Relaxed crystal structures

Bi2NbO5Cl (P4mm), relaxed in r2SCAN+rVV10:
{"group": "P4mm", "cell": {"a": 5.474, "c": 5.063}, "sites": [["Bi", "2c", 0.5, 0, 0], ["Nb", "1a", 0, 0, 0.3763], ["O", "1a", 0, 0, 0.7378], ["O", "4d", 0.2343, 0.2343, 0.2305], ["Cl", "1b", 0.5, 0.5, 0.7345]]}

CaBiO2Cl (P4mm), relaxed in r2SCAN+rVV10:
{"group": "P4mm", "cell": {"a": 3.987, "c": 6.563}, "sites": [["Bi", "1a", 0, 0, 0.159], ["Ca", "1b", 0.5, 0.5, 0.839], ["O", "2c", 0.5, 0, -0.0038], ["Cl", "1b", 0.5, 0.5, 0.4309]]}
